Relaxed structures: amorphous Fe66B17C9Co8

A learned potential made each cell by melting and quenching, and DFT then relaxed it at 0 K.

A cell of the glass, with its volume free (B16C9Co8Fe64), relaxed in r2SCAN:
97
Lattice="9.9091 0 0 0 9.9091 0 0 0 9.9091" pbc="T T T"
B 7.082 0.064 0.063
Fe 5.775 5.506 0.399
Fe 3.089 2.124 0.453
Co 7.98 4.326 0.547
Fe 9.057 9.22 0.557
Fe 5.186 0.804 0.735
Fe 1.561 5.54 0.738
Fe 7.359 7.469 0.706
C 2.423 3.833 0.797
Fe 5.45 3.208 1.079
Fe 7.56 1.947 1.197
Fe 5.03 7.962 1.247
Fe 0.2 3.323 1.306
B 1.124 9.258 1.306
Fe 3.766 5.287 1.778
Fe 2.729 7.986 1.943
Fe 0.444 7.36 1.986
C 5.69 6.386 2.125
Fe 7.121 9.658 2.139
Fe 2.394 0.591 2.241
B 4.117 1.849 2.222
Fe 8.606 5.803 2.224
Fe 9.778 1.124 2.303
Fe 2.227 3.083 2.615
C 2.038 6.113 2.555
B 8.604 8.187 2.59
Fe 6.011 4.718 2.948
Fe 4.61 9.747 2.942
B 4.334 3.448 2.99
Fe 6.011 1.974 3.173
Co 8.317 3.232 3.191
C 7.929 1.29 3.332
Fe 6.886 7.282 3.34
Co 0.611 4.985 3.405
Co 4.3 6.947 3.513
B 0.352 2.923 3.557
C 6.153 9.01 3.684
Fe 0.775 9.224 3.757
B 1.411 1.449 3.863
Fe 3.481 1.778 4.172
Fe 3.218 4.879 4.346
Fe 1.894 6.978 4.25
Fe 7.93 9.447 4.32
C 6.94 3.91 4.519
Fe 8.067 5.442 4.481
Fe 9.393 7.313 4.51
Fe 3.104 9.031 4.612
Fe 9.482 1.328 4.887
Fe 5.075 3.409 4.94
Fe 1.615 3.102 5.216
Fe 5.714 5.928 5.175
Fe 7.173 2.135 5.322
Fe 5.362 8.391 5.281
Fe 9.228 3.697 5.604
B 9.457 9.039 5.763
Fe 5.005 0.825 5.859
Co 0.847 5.597 5.882
Fe 1.891 0.718 5.969
B 3.422 2.257 6.125
C 4.438 4.812 6.108
Fe 7.5 7.626 6.094
Fe 3.527 6.715 6.211
Co 1.506 8.218 6.321
B 8.607 5.714 6.414
Fe 7.033 4.349 6.524
Fe 7.873 0.357 6.648
C 0.922 3.948 6.996
Fe 2.866 4.122 6.972
B 6.018 9.22 7.083
Fe 4.999 2.993 7.232
Fe 0.359 2.059 7.275
B 7.889 2.522 7.273
Fe 9.55 7.237 7.331
Fe 3.697 8.961 7.308
B 5.577 7.542 7.356
Fe 9.846 9.609 7.743
Fe 5.047 5.532 7.804
B 1.911 9.812 8.031
Fe 3.208 1.535 8.05
Fe 9.099 4.256 8.069
Fe 1.781 5.998 8.074
Fe 6.264 1.125 8.248
Fe 7.391 6.052 8.266
Fe 7.698 8.635 8.447
Fe 6.599 3.559 8.831
Fe 8.583 1.464 9.029
Fe 1.356 3.527 9.015
Co 5.363 8.963 9.047
B 5.789 7.086 9.09
B 4.818 2.385 9.187
Co 3.743 4.245 9.289
Fe 1.285 8.111 9.336
Fe 3.599 6.895 9.427
Fe 9.342 6.502 9.677
Fe 1.009 0.953 9.76
C 9.805 4.67 9.823
Fe 3.138 9.481 9.874

A cell of the glass, with its volume free (B18C9Co8Fe68), relaxed in r2SCAN:
103
Lattice="10.133 0 0 0 10.133 0 0 0 10.133" pbc="T T T"
Fe 6.052 6.208 0.126
Fe 6.605 3.645 0.522
Fe 6.093 8.78 0.512
Fe 8.361 7.56 0.556
B 8.122 9.822 0.563
Fe 1.782 0.03 0.659
Fe 9.605 3.735 1.128
Fe 2.19 4.397 1.073
Fe 3.681 6.382 1.124
B 1.948 7.961 1.099
Fe 0.189 6.195 1.204
Fe 6.642 1 1.269
Fe 4.552 2.288 1.303
C 4.919 0.162 1.384
Co 1.363 2.263 1.426
Fe 9.351 1.073 1.593
Fe 3.88 8.629 1.727
Fe 0.032 8.808 1.787
B 7.93 2.669 1.894
Fe 7.711 5.118 2.127
Fe 6.294 7.174 2.391
B 6.285 2.849 2.457
Fe 5.052 4.666 2.476
B 1.965 9.09 2.494
Co 7.861 9.245 2.465
Fe 3.416 0.654 2.585
C 9.574 5.115 2.744
B 3.045 5.248 2.792
Fe 2.907 3.04 2.995
Fe 1.846 7.031 2.958
Fe 8.942 7.108 3.214
Fe 5.682 9.756 3.234
Fe 1.129 0.719 3.338
Fe 9.514 2.928 3.402
Co 1.143 4.753 3.394
B 9.306 0.054 3.468
Fe 7.537 1.435 3.65
Fe 4.311 6.761 3.664
B 7.235 8.092 4.005
Fe 4.901 2.706 4.17
Fe 7.077 3.782 4.229
Fe 2.985 9.032 4.238
C 2.843 1.506 4.291
Co 0.46 8.657 4.355
B 5.244 4.868 4.596
Fe 9.202 5.206 4.726
Fe 6.815 6.126 4.711
Fe 3.257 4.65 4.802
Fe 1.37 2.699 4.861
C 6.213 0.399 5.133
Fe 7.932 9.699 5.089
Fe 4.352 0.657 5.172
C 3.924 7.843 5.288
Fe 9.76 0.917 5.362
Fe 2.197 6.857 5.414
Fe 5.72 8.573 5.359
Fe 1.956 0.492 5.85
Fe 9.098 3.179 5.948
B 0.187 6.687 5.915
Fe 8.417 7.557 5.911
Fe 6.645 2.109 6.067
B 7.531 4.569 6.129
Co 1.188 4.699 6.147
Fe 4.781 6.414 6.068
C 6.487 7.296 6.44
Fe 5.136 4.124 6.72
B 3.137 5.392 6.714
Fe 0.651 8.547 6.782
Fe 3.57 8.935 6.909
B 8.977 9.462 7.134
Fe 3.634 1.731 7.226
Co 5.587 0.267 7.258
Fe 1.017 2.425 7.261
Fe 9.283 5.294 7.317
B 0.327 0.413 7.362
Fe 8.705 1.375 7.51
Fe 6.884 5.992 7.671
Fe 7.371 3.495 7.885
Fe 1.622 6.369 7.855
Fe 2.811 3.953 8.039
C 2.054 8.251 8.05
C 6.882 1.491 8.065
Co 5.492 8.056 8.113
B 9.344 3.29 8.319
Fe 8.802 7.599 8.252
Fe 2.026 0.034 8.377
Fe 4.292 5.945 8.384
Fe 7.34 9.662 8.711
Fe 5.341 2.41 8.827
B 5.923 4.552 8.862
C 7.051 7.6 9.139
Co 0.721 4.411 9.223
B 10.005 6.233 9.217
Fe 9.678 9.826 9.344
Fe 4.394 0.12 9.506
Fe 0.367 1.896 9.476
B 2.575 5.575 9.541
Fe 0.838 7.965 9.547
Fe 3.339 8.014 9.476
Fe 2.795 2.115 9.556
Fe 8.291 5.05 9.605
Fe 8.082 1.947 9.763
Fe 4.267 4.262 10.059

A cell of the glass, with its volume free (B16C9Co8Fe64), relaxed in r2SCAN:
97
Lattice="9.9302 0 0 0 9.9302 0 0 0 9.9302" pbc="T T T"
B 1.208 7.515 0.009
Fe 4.085 2.879 0.116
Fe 6.368 3.983 0.096
Fe 8.159 2.137 0.783
Fe 0.475 5.725 0.783
B 6.642 0.62 0.936
Fe 6.666 6.634 0.923
Fe 2.316 9.175 0.913
Fe 2.271 4.089 1.142
Fe 4.451 5.353 1.122
Fe 8.288 8.973 1.11
Co 4.546 0.658 1.172
Fe 4.452 8.031 1.421
B 8.661 6.829 1.472
Fe 2.531 6.703 1.592
Fe 8.181 4.725 1.724
Fe 2.221 1.566 1.763
Fe 5.992 2.432 2.148
B 6.145 4.705 2.069
Fe 0.383 8.032 2.095
Co 9.884 0.766 2.17
Fe 0.245 3.325 2.156
B 7.661 0.749 2.301
Fe 6.334 8.966 2.499
C 3.089 5.09 2.705
B 9.561 5.972 2.684
C 1.512 9.753 2.668
B 3.884 2.108 2.828
Fe 5.894 6.543 3.188
Fe 8.194 2.447 3.278
Co 2.543 8.338 3.319
Fe 4.679 4.1 3.448
Co 8.108 7.232 3.423
Fe 4.398 0.118 3.484
Co 1.402 5.828 3.453
Co 2.348 3.437 3.632
B 4.576 8.045 3.57
Fe 8.47 9.514 3.786
Fe 7.058 4.527 3.893
Fe 2.26 0.941 4.125
Fe 3.673 6.295 4.212
Fe 6.572 0.903 4.308
Fe 9.388 4.61 4.297
B 6.269 2.843 4.5
Fe 0.135 1.865 4.609
Fe 0.652 9.079 4.737
Fe 4.339 2.144 4.928
B 5.462 5.426 4.887
B 1.944 7.174 4.947
Fe 6.182 8.613 5.134
Co 9.904 6.878 5.447
C 4.952 0.283 5.452
Fe 7.435 6.214 5.528
Co 3.477 8.724 5.471
Fe 8.071 2.865 5.648
B 8.362 8.203 5.585
C 0.117 3.465 5.83
Fe 1.456 5.009 5.814
Fe 3.73 4.48 5.897
Fe 1.958 2.652 5.957
Fe 8.446 0.396 6.095
Fe 6.019 4.021 6.33
Fe 5.3 6.712 6.45
B 1.516 8.067 6.431
Fe 1.788 0.297 6.739
Fe 6.144 1.344 6.682
Fe 3.089 6.801 6.816
Fe 9.081 4.813 6.949
B 8.676 6.863 7.102
Fe 9.855 2.197 7.347
Fe 9.675 8.71 7.315
Fe 3.857 2.313 7.403
Fe 7.141 8.278 7.423
Fe 4.647 9.44 7.433
C 2.544 5.192 7.523
C 1.827 1.939 7.84
Fe 0.762 6.435 7.915
Fe 7.519 3.066 8.036
B 5.529 3.065 8.236
Fe 7.074 5.728 8.157
Fe 4.444 4.799 8.25
Fe 2.381 8.488 8.388
Fe 1.86 3.759 8.525
Fe 7.998 0.678 8.593
Fe 4.812 7.273 8.841
C 8.959 2.284 8.998
C 8.344 8.849 9.002
Fe 2.9 0.902 9.103
Fe 5.664 1.228 9.072
Fe 2.638 6.041 9.32
Fe 8.842 7.051 9.335
Fe 9.205 4.222 9.367
C 5.624 5.682 9.486
B 4.154 9.229 9.543
Fe 0.323 9.408 9.584
Fe 6.283 8.888 9.669
Fe 0.756 1.929 9.809

A cell of the glass, with its volume free (B18C9Co8Fe68), relaxed in r2SCAN:
103
Lattice="10.1286 0 0 0 10.1286 0 0 0 10.1286" pbc="T T T"
Fe 4.79 2.01 0.13
Fe 1.67 3.661 0.206
Fe 9.669 9.507 0.182
B 6.907 2.278 0.288
B 9.976 2.694 0.334
Fe 5.715 4.187 0.354
Fe 9.175 6.076 0.485
B 3.168 0.389 0.824
Fe 8.235 3.743 0.824
Fe 3.693 8.246 0.779
Fe 1.313 7.602 0.95
Fe 1.172 1.247 1.174
B 8.004 9.394 1.404
Fe 4.988 0.088 1.578
Fe 8.609 1.417 1.587
Fe 6.281 8.094 1.613
Fe 3.699 3.826 1.701
Co 6.906 5.764 1.743
Fe 4.42 6.136 1.92
C 0.078 6.536 1.973
C 2.026 2.936 2.073
Fe 1.638 5.294 2.105
Fe 6.28 2.326 2.293
C 5.661 4.37 2.288
Fe 0.178 3.157 2.372
Fe 8.525 7.643 2.443
Fe 3.319 1.533 2.552
Fe 2.285 9.395 2.582
Fe 9.755 9.7 2.618
C 8.391 3.19 2.706
Fe 9.238 5.182 2.88
Fe 7.025 10.036 3.183
Co 0.641 7.599 3.384
Fe 4.701 8.6 3.397
B 4.926 0.62 3.633
B 3.276 5.115 3.579
B 7.522 6.159 3.638
Fe 2.968 7.107 3.744
Fe 0.875 1.251 3.826
Fe 4.744 3.702 3.861
Fe 8.578 1.705 4.041
Fe 2.306 3.283 4.028
Fe 7.317 4.115 4.008
Fe 5.375 6.04 4.102
C 0.936 9.435 4.235
C 4.149 1.87 4.321
Fe 6.866 7.828 4.613
Fe 1.365 5.436 4.708
Fe 6.097 1.919 4.801
Fe 9.149 6.446 4.942
Fe 8.966 8.994 4.885
Fe 3.029 0.205 5.015
Fe 9.862 3.633 4.972
B 7.158 5.844 5.366
Fe 5.588 9.674 5.399
Fe 1.453 8.056 5.536
B 7.77 2.831 5.661
Fe 3.657 5.158 5.731
Co 4.053 7.855 5.884
Co 7.644 0.649 5.968
Fe 5.98 4.034 5.991
Co 3.843 2.727 6.061
Fe 0.354 0.121 6.185
C 7.308 8.893 6.201
Fe 1.574 2.223 6.252
B 9.832 7.922 6.485
Fe 8.247 4.61 6.787
Fe 0.268 5.797 6.9
Fe 5.705 6.341 6.91
B 3.317 0.934 7.019
Fe 9.132 2.094 7.02
B 0.261 3.698 7.028
Fe 8.014 7.193 6.994
B 4.283 9.615 6.988
Fe 2.486 6.606 7.325
Fe 5.439 1.403 7.36
Fe 2.24 9.314 7.467
Fe 2.152 4.191 7.759
C 6.467 4.554 7.75
Fe 6.199 9.034 7.81
Fe 8.596 9.477 7.775
B 7.368 0.985 7.963
Fe 4.592 4.405 8.06
Fe 4.14 7.915 8.4
B 0.3 10.066 8.37
Co 3.177 2.216 8.506
B 9.158 6.161 8.522
Fe 0.236 7.923 8.459
Co 6.986 2.919 8.554
Fe 0.917 1.856 8.708
Fe 9.581 4.026 8.89
Fe 4.253 0.03 9.125
Fe 7.36 5.428 9.124
B 2.265 7.633 9.196
Fe 8.815 1.469 9.336
Fe 1.047 5.848 9.339
Fe 7.778 7.922 9.742
Fe 1.868 9.671 9.72
B 3.674 3.754 9.761
Fe 3.362 5.804 9.846
Co 5.606 6.763 9.765
C 5.514 8.768 9.862
Fe 6.856 0.205 10.035
